Relaxed structures: Ca2Co2GeN

In Ca2Co2GeN, a fraction x of the Ge atoms was replaced by Si. Every composition used one cell of 12 atoms with 2 of these sites, and the atoms and the lattice relaxed.

Ca2Co2GeN (Immm), relaxed in r2SCAN (VASP):
{"group": "Immm", "cell": {"a": 3.843, "b": 6.049, "c": 8.756}, "sites": [["Ca", "4i", 0, 0, 0.3134], ["Co", "4g", 0, 0.2137, 0], ["Ge", "2b", 0, 0.5, 0.5], ["N", "2d", 0, 0.5, 0]]}

Ca2Co2GeN (Immm), relaxed in PBEsol (VASP):
{"group": "Immm", "cell": {"a": 3.827, "b": 6.024, "c": 8.664}, "sites": [["Ca", "4i", 0, 0, 0.3128], ["Co", "4g", 0, 0.214, 0], ["Ge", "2b", 0, 0.5, 0.5], ["N", "2d", 0, 0.5, 0]]}

Ca4Co4SiGeN2 (C2/m), relaxed in PBEsol (VASP):
{"group": "C2/m", "cell": {"a": 7.094, "b": 8.681, "c": 7.094, "beta": 115.66}, "sites": [["Ca", "8j", 0.2494, 0.1875, 0.7492], ["Co", "4i", 0.1389, 0.5, 0.8512], ["Co", "4i", 0.1489, 0, 0.3609], ["Ge", "2a", 0, 0, 0], ["N", "2b", 0, 0.5, 0], ["N", "2c", 0, 0, 0.5], ["Si", "2d", 0, 0.5, 0.5]]}

Ca2Co2SiN (Immm), relaxed in PBEsol (VASP):
{"group": "Immm", "cell": {"a": 3.724, "b": 5.992, "c": 8.699}, "sites": [["Ca", "4i", 0, 0, 0.3122], ["Co", "4g", 0, 0.2107, 0], ["N", "2d", 0, 0.5, 0], ["Si", "2b", 0, 0.5, 0.5]]}
